Relaxed point defects in Zr12CN23Li25 (Cm)

Each is one defect in a periodic cell, named by the atoms that it adds and removes. Nearby atoms may have rearranged, and its site needn't be the most stable one. Unless it was free, the lattice is the bulk crystal's, which may come from another functional.

One N vacancy (C2Li50N45Zr24), relaxed in r2SCAN:
121
Lattice="-10.9128 0 -0.0175 16.3692 -9.886 0.0262 0.0084 0 11.3951" pbc="T T T"
Zr 10.939 -9.883 0.018
Zr 0.006 -6.583 0.001
Zr -0.044 -3.304 0.017
Zr 5.445 -3.288 0.035
Zr 0.03 -0.02 0.007
Li 7.513 -8.18 0.794
N -1.224 -4.927 0.944
Li -3.368 -1.669 0.935
N -1.224 -1.662 0.931
N 4.215 -8.224 0.958
N 9.65 -8.237 1.015
Li 13.011 -8.23 0.971
Li 2.069 -4.934 0.957
N 4.239 -4.933 0.974
Li 7.52 -4.917 0.957
N -6.651 -1.678 0.956
Li 2.061 -1.729 0.961
Li 8.849 -6.452 1.849
Li -7.508 -0.137 1.794
C 6.7 -9.841 1.941
N 1.216 -6.595 1.907
Li 3.336 -6.554 1.898
N -4.246 -3.288 1.89
Li -2.094 -3.291 1.915
N 1.199 -3.333 1.902
Li 3.369 -3.309 1.931
N -4.236 -0.003 1.886
Li -2.114 -0.034 1.862
N 6.717 -6.592 1.95
Zr 5.356 -8.261 2.754
Li 8.194 -8.251 2.78
Zr -5.449 -1.657 2.839
Zr 0.004 -1.606 2.847
Zr 10.952 -8.231 2.864
Zr 5.444 -4.965 2.866
Zr 0.001 -4.921 2.854
N 9.669 -9.861 3.816
Li 13.024 -9.882 3.818
N 15.135 -9.878 3.819
Li 2.099 -6.586 3.819
N 4.235 -6.564 3.827
N 9.641 -6.641 3.804
Li 7.544 -6.402 3.849
Li -3.37 -3.325 3.79
N -1.238 -3.339 3.824
Li 2.071 -3.272 3.79
N 4.243 -3.278 3.822
Li -8.797 -0.206 3.857
N 1.21 -4.945 4.749
Li 3.336 -4.888 4.74
Li -2.111 -1.686 4.722
Li 3.39 -8.242 4.75
N 12.135 -8.243 4.775
Li -2.073 -4.939 4.786
N 6.649 -4.917 4.783
Li -7.491 -1.672 4.757
N 1.183 -1.691 4.753
N -4.241 -1.647 4.753
Li 8.922 -8.25 4.884
Zr 10.951 -9.88 5.718
Zr 10.92 -6.598 5.731
Zr -5.429 -3.272 5.685
Zr -0.004 -3.328 5.68
Zr 5.332 -6.502 5.768
Zr -0.089 -0.101 5.773
Li 2.062 -1.687 6.501
N 4.244 -8.225 6.629
N 4.22 -4.961 6.648
N -1.242 -1.653 6.633
Li -3.346 -1.645 6.646
Li 7.543 -8.151 6.714
N 9.727 -8.211 6.675
Li 13.02 -8.23 6.656
Li 2.071 -4.981 6.651
Li 7.529 -4.951 6.661
N -1.206 -4.95 6.662
N -6.703 -1.651 6.682
Li 8.865 -9.76 7.517
Li 3.388 -3.428 7.546
N 1.223 -6.608 7.601
Li 8.841 -6.564 7.628
N 6.65 -6.548 7.593
N -4.235 -3.288 7.602
Li -2.094 -3.31 7.604
N 1.272 -3.313 7.631
C -9.673 -0.028 7.581
N -4.229 0.001 7.588
Li 14.255 -9.878 7.656
Li 3.344 -6.598 7.668
Zr 5.476 -8.276 8.54
Li -8.159 -1.636 8.534
Zr -5.412 -1.648 8.545
Zr 10.931 -8.223 8.566
Zr -0.001 -4.924 8.557
Zr 5.479 -4.943 8.589
Zr 0.001 -1.632 8.571
Li 13.016 -9.882 9.534
Li 2.09 -6.585 9.531
N 4.223 -6.551 9.539
Li 7.545 -6.603 9.495
N 9.707 -6.604 9.523
Li -3.349 -3.297 9.512
N -1.227 -3.328 9.505
N 4.188 -3.251 9.49
N -6.702 -0.033 9.486
N -1.237 -0.002 9.497
Li 7.552 -9.744 9.599
Li 2.067 -3.422 9.589
Li 3.381 -8.248 10.448
N 6.66 -8.193 10.442
Li -2.092 -4.965 10.442
N 6.666 -4.941 10.449
N 1.277 -1.664 10.42
N -4.236 -1.642 10.448
Li -2.085 -1.639 10.445
Li 8.874 -8.221 10.457
N 12.125 -8.247 10.478
N 1.209 -4.972 10.47
Li 3.376 -4.945 10.479
Li -7.516 -1.634 10.587
Zr 5.44 -6.581 11.364
